Relaxed structures: F-43m ZnS(100) on R-3m NaN3(01-12)

4 cells of ZnS(100) on 3 of NaN3(01-12), with [010] along [01-1-1]; the film is strained by +2.1% and −0.8% in the plane and −0.7% along its normal. The learned potential PET-MAD placed the film on the substrate, for up to three pairs of terminations. DFT then relaxed up to 6 Å on each side of the interface, with the rest of the substrate held and the rest of the film rigid, and the same atoms of each slab alone.

The interface (63 N, 21 Na, 28 S and 28 Zn atoms), relaxed in r2SCAN+rVV10:
140
Lattice="0 5.4821 0 -10.6544 0 0 0 0 50.4" pbc="T T F"
N -8.893 2.361 6.825
N -5.342 2.361 6.825
N -1.79 2.361 6.825
N -8.888 1.232 7.118
N -5.337 1.232 7.118
N -1.785 1.232 7.118
Na -7.113 3.949 7.16
Na -3.562 3.949 7.16
Na -0.01 3.949 7.16
N -8.884 0.091 7.413
N -5.333 0.091 7.413
N -1.782 0.091 7.413
N -7.114 3.57 9.601
N -3.562 3.57 9.601
N -0.011 3.57 9.601
Na -8.883 5.209 9.936
Na -5.331 5.209 9.936
Na -1.78 5.209 9.936
N -7.107 2.465 9.984
N -3.556 2.465 9.984
N -0.004 2.465 9.984
N -10.652 1.359 10.372
N -7.1 1.359 10.372
N -3.549 1.359 10.372
N -8.879 4.715 12.377
N -5.327 4.715 12.377
N -1.776 4.715 12.377
Na -7.103 0.881 12.818
Na -3.551 0.881 12.818
Na 0 0.881 12.818
N -8.879 3.622 12.818
N -5.327 3.622 12.818
N -1.776 3.622 12.818
N -8.879 2.528 13.258
N -5.327 2.528 13.258
N -1.776 2.528 13.258
N -7.103 0.383 15.229
N -3.551 0.383 15.229
N 0 0.383 15.229
Na -8.879 2.031 15.67
Na -5.327 2.031 15.67
Na -1.776 2.031 15.67
N -7.103 4.772 15.67
N -3.551 4.772 15.67
N 0 4.772 15.67
N -7.103 3.679 16.111
N -3.551 3.679 16.111
N 0 3.679 16.111
N -8.879 1.534 18.081
N -5.327 1.534 18.081
N -1.776 1.534 18.081
N -8.879 0.44 18.522
N -5.327 0.44 18.522
N -1.776 0.44 18.522
Na -7.103 3.181 18.522
Na -3.551 3.181 18.522
Na 0 3.181 18.522
N -8.879 4.829 18.963
N -5.327 4.829 18.963
N -1.776 4.829 18.963
N -10.642 2.668 20.97
N -7.12 2.715 20.973
N -3.539 2.673 20.976
N -7.126 1.605 21.353
N -3.517 1.573 21.385
Na -5.314 4.348 21.362
Na -1.748 4.34 21.392
Na -8.905 4.372 21.358
N -10.651 1.608 21.477
N -7.132 0.496 21.733
N -3.494 0.475 21.795
N -0.005 0.55 21.985
N -1.709 3.768 23.83
N -5.337 3.889 23.761
N -8.898 3.98 23.8
N -5.328 2.742 24.028
Na -7.018 0.006 24.171
N -1.803 2.682 24.233
N -8.77 2.898 24.211
N -5.317 1.611 24.299
Na -3.628 5.425 24.281
Na -10.613 0.05 24.564
N -1.901 1.593 24.689
N -8.652 1.81 24.653
Zn -8.1 1.832 26.749
Zn -2.476 1.735 26.786
S -4.024 0.287 27.248
S -6.555 3.276 27.224
S -9.459 0.25 27.354
S -1.119 3.322 27.367
Zn -5.304 1.788 28.573
Zn -10.623 1.786 28.727
Zn -7.944 4.496 28.671
Zn -2.631 4.527 28.684
S -6.613 0.421 29.969
S -1.317 0.42 30.039
S -9.262 3.139 30.037
S -3.978 3.133 29.976
Zn -7.933 1.759 31.342
Zn -2.65 1.797 31.342
Zn -10.617 4.519 31.337
Zn -5.293 4.521 31.316
S -9.287 0.408 32.667
S -3.96 0.408 32.667
S -6.624 3.149 32.667
S -1.297 3.149 32.667
Zn -10.619 1.778 34
Zn -5.292 1.778 34
Zn -7.955 4.519 34
Zn -2.628 4.519 34
S -6.624 0.408 35.333
S -1.297 0.408 35.333
S -9.287 3.149 35.333
S -3.96 3.149 35.333
Zn -7.955 1.778 36.666
Zn -2.628 1.778 36.666
Zn -10.619 4.519 36.666
Zn -5.292 4.519 36.666
S -9.287 0.408 37.999
S -3.96 0.408 37.999
S -6.624 3.149 37.999
S -1.297 3.149 37.999
Zn -10.617 1.779 39.31
Zn -5.29 1.779 39.31
Zn -7.953 4.521 39.333
Zn -2.626 4.521 39.333
S -6.608 0.418 40.661
S -1.28 0.418 40.661
S -9.3 3.141 40.659
S -3.973 3.141 40.659
Zn -7.955 1.779 41.995
Zn -2.628 1.779 41.995
Zn -10.617 4.519 42.013
Zn -5.29 4.519 42.013
S -9.143 0.276 43.382
S -3.816 0.276 43.382
S -6.773 3.289 43.382
S -1.445 3.289 43.382
Zn -10.623 1.782 43.57
Zn -5.296 1.782 43.57

The strained slab of F-43m ZnS(100) alone (28 S and 28 Zn atoms), relaxed in r2SCAN+rVV10:
56
Lattice="0 5.4821 0 -10.6544 0 0 0 0 30.24" pbc="T T F"
Zn -7.947 1.777 6.881
Zn -2.62 1.779 6.879
S -9.428 0.271 7.074
S -4.099 0.272 7.074
S -6.469 3.286 7.07
S -1.143 3.287 7.07
Zn -7.951 4.518 8.437
Zn -2.622 4.518 8.437
Zn -10.615 1.779 8.455
Zn -5.289 1.777 8.456
S -6.631 0.411 9.797
S -1.302 0.413 9.794
S -9.267 3.14 9.796
S -3.939 3.137 9.794
Zn -7.949 1.776 11.138
Zn -2.62 1.775 11.137
Zn -10.612 4.517 11.116
Zn -5.284 4.515 11.116
S -9.278 0.404 12.458
S -3.951 0.404 12.458
S -6.614 3.145 12.458
S -1.287 3.145 12.458
Zn -10.61 1.774 13.791
Zn -5.282 1.774 13.791
Zn -7.946 4.515 13.791
Zn -2.619 4.515 13.791
S -6.614 0.404 15.124
S -1.287 0.404 15.124
S -9.278 3.145 15.124
S -3.951 3.145 15.124
Zn -7.946 1.774 16.456
Zn -2.619 1.774 16.456
Zn -10.61 4.515 16.456
Zn -5.282 4.515 16.456
S -9.278 0.404 17.789
S -3.951 0.404 17.789
S -6.614 3.145 17.789
S -1.287 3.145 17.789
Zn -10.608 1.775 19.101
Zn -5.281 1.775 19.101
Zn -7.944 4.517 19.123
Zn -2.617 4.517 19.123
S -9.291 3.137 20.45
S -3.963 3.137 20.45
S -6.598 0.414 20.451
S -1.271 0.414 20.451
Zn -7.945 1.775 21.786
Zn -2.618 1.775 21.786
Zn -10.607 4.514 21.804
Zn -5.28 4.514 21.804
S -9.134 0.271 23.172
S -3.807 0.271 23.172
S -6.763 3.285 23.172
S -1.436 3.285 23.172
Zn -10.614 1.777 23.361
Zn -5.287 1.777 23.361

The interface (63 N, 21 Na, 28 S and 28 Zn atoms), relaxed in r2SCAN+rVV10:
140
Lattice="0 5.4821 0 -10.6544 0 0 0 0 53.76" pbc="T T F"
N -8.893 2.361 7.364
N -5.342 2.361 7.364
N -1.79 2.361 7.364
N -8.888 1.232 7.656
N -5.337 1.232 7.656
N -1.785 1.232 7.656
Na -7.113 3.949 7.699
Na -3.562 3.949 7.699
Na -0.01 3.949 7.699
N -8.884 0.091 7.951
N -5.333 0.091 7.951
N -1.782 0.091 7.951
N -7.114 3.57 10.139
N -3.562 3.57 10.139
N -0.011 3.57 10.139
N -7.107 2.465 10.523
N -3.556 2.465 10.523
N -0.004 2.465 10.523
Na -8.883 5.209 10.474
Na -5.331 5.209 10.474
Na -1.78 5.209 10.474
N -10.652 1.359 10.91
N -7.1 1.359 10.91
N -3.549 1.359 10.91
N -8.879 4.715 12.915
N -5.327 4.715 12.915
N -1.776 4.715 12.915
Na -7.103 0.881 13.356
Na -3.551 0.881 13.356
Na 0 0.881 13.356
N -8.879 3.622 13.356
N -5.327 3.622 13.356
N -1.776 3.622 13.356
N -8.879 2.528 13.797
N -5.327 2.528 13.797
N -1.776 2.528 13.797
N -7.103 0.383 15.767
N -3.551 0.383 15.767
N 0 0.383 15.767
Na -8.879 2.031 16.208
Na -5.327 2.031 16.208
Na -1.776 2.031 16.208
N -7.103 4.772 16.208
N -3.551 4.772 16.208
N 0 4.772 16.208
N -7.103 3.679 16.649
N -3.551 3.679 16.649
N 0 3.679 16.649
N -8.879 1.534 18.62
N -5.327 1.534 18.62
N -1.776 1.534 18.62
N -8.879 0.44 19.061
N -5.327 0.44 19.061
N -1.776 0.44 19.061
Na -7.103 3.181 19.061
Na -3.551 3.181 19.061
Na 0 3.181 19.061
N -8.879 4.829 19.502
N -5.327 4.829 19.502
N -1.776 4.829 19.502
N -7.097 2.66 21.448
N -10.652 2.633 21.474
N -3.538 2.618 21.484
N -3.52 1.541 21.948
N -7.091 1.566 21.871
N -0.012 1.552 21.928
Na -8.875 4.306 21.902
Na -5.307 4.296 21.922
Na -1.768 4.262 21.99
N -7.085 0.472 22.293
N -3.502 0.463 22.413
N -0.025 0.47 22.383
N -8.846 3.795 24.277
N -5.353 3.756 24.306
N -1.745 3.746 24.523
N -8.828 2.692 24.69
N -5.349 2.651 24.715
Na -7.093 5.437 24.69
Na -3.529 5.444 24.838
Na -10.616 5.463 24.787
N -1.743 2.669 24.999
N -8.815 1.606 25.122
N -5.338 1.563 25.143
N -1.742 1.597 25.476
S -4.441 4.234 27.334
S -9.769 4.282 27.334
Zn -3.324 3.249 28.909
Zn -8.692 3.263 28.913
Zn -5.353 5.392 28.922
Zn -0.069 5.404 28.924
S -9.695 1.579 30.17
S -4.358 1.577 30.17
S -7.037 4.323 30.165
S -1.71 4.322 30.189
Zn -8.349 0.215 31.518
Zn -3.03 0.215 31.531
Zn -5.73 2.928 31.507
Zn -0.395 2.928 31.52
S -9.701 4.314 32.839
S -4.381 4.308 32.839
S -7.037 1.573 32.857
S -1.71 1.573 32.861
Zn -5.707 0.202 34.182
Zn -0.38 0.202 34.182
Zn -8.37 2.943 34.182
Zn -3.043 2.943 34.182
S -9.702 1.572 35.514
S -4.375 1.572 35.514
S -7.038 4.313 35.514
S -1.711 4.313 35.514
Zn -8.37 0.202 36.847
Zn -3.043 0.202 36.847
Zn -5.707 2.943 36.847
Zn -0.38 2.943 36.847
S -7.038 1.572 38.18
S -1.711 1.572 38.18
S -9.702 4.313 38.18
S -4.375 4.313 38.18
Zn -5.707 0.202 39.513
Zn -0.38 0.202 39.513
Zn -8.37 2.943 39.513
Zn -3.043 2.943 39.513
S -9.701 1.572 40.828
S -4.374 1.572 40.828
S -7.039 4.315 40.858
S -1.712 4.315 40.858
Zn -8.387 0.223 42.175
Zn -3.059 0.223 42.175
Zn -5.689 2.921 42.174
Zn -0.362 2.921 42.174
S -7.037 1.574 43.529
S -1.71 1.574 43.529
S -9.701 4.312 43.507
S -4.374 4.312 43.507
Zn -8.044 3.265 44.772
Zn -2.716 3.265 44.772
Zn -6.028 5.359 44.765
Zn -0.701 5.359 44.765
S -7.039 4.32 46.374
S -1.712 4.32 46.374

The strained slab of F-43m ZnS(100) alone (28 S and 28 Zn atoms), relaxed in r2SCAN+rVV10:
56
Lattice="0 5.4821 0 -10.6544 0 0 0 0 33.6" pbc="T T F"
S -9.708 4.303 7.255
S -4.381 4.303 7.255
Zn -8.7 3.268 8.872
Zn -3.372 3.268 8.872
Zn -5.379 5.347 8.873
Zn -0.052 5.347 8.873
S -9.702 1.565 10.115
S -4.375 1.565 10.115
S -7.04 4.306 10.14
S -1.712 4.306 10.14
Zn -8.356 0.215 11.473
Zn -3.029 0.215 11.473
Zn -5.723 2.913 11.472
Zn -0.396 2.913 11.472
S -7.038 1.562 12.814
S -1.71 1.562 12.814
S -9.701 4.303 12.792
S -4.374 4.303 12.792
Zn -5.705 0.192 14.133
Zn -0.378 0.192 14.133
Zn -8.369 2.933 14.133
Zn -3.042 2.933 14.133
S -9.701 1.562 15.466
S -4.374 1.562 15.466
S -7.037 4.303 15.466
S -1.71 4.303 15.466
Zn -8.369 0.192 16.799
Zn -3.042 0.192 16.799
Zn -5.705 2.933 16.799
Zn -0.378 2.933 16.799
S -7.037 1.562 18.132
S -1.71 1.562 18.132
S -9.701 4.303 18.132
S -4.374 4.303 18.132
Zn -5.705 0.192 19.465
Zn -0.378 0.192 19.465
Zn -8.369 2.933 19.465
Zn -3.042 2.933 19.465
S -9.7 1.562 20.78
S -4.373 1.562 20.78
S -7.038 4.305 20.81
S -1.711 4.305 20.81
Zn -8.386 0.213 22.127
Zn -3.058 0.213 22.127
Zn -5.688 2.912 22.126
Zn -0.361 2.912 22.126
S -7.036 1.565 23.481
S -1.709 1.565 23.481
S -9.7 4.302 23.459
S -4.373 4.302 23.459
Zn -8.043 3.256 24.724
Zn -2.715 3.256 24.724
Zn -6.027 5.35 24.717
Zn -0.7 5.35 24.717
S -7.038 4.31 26.326
S -1.71 4.31 26.326
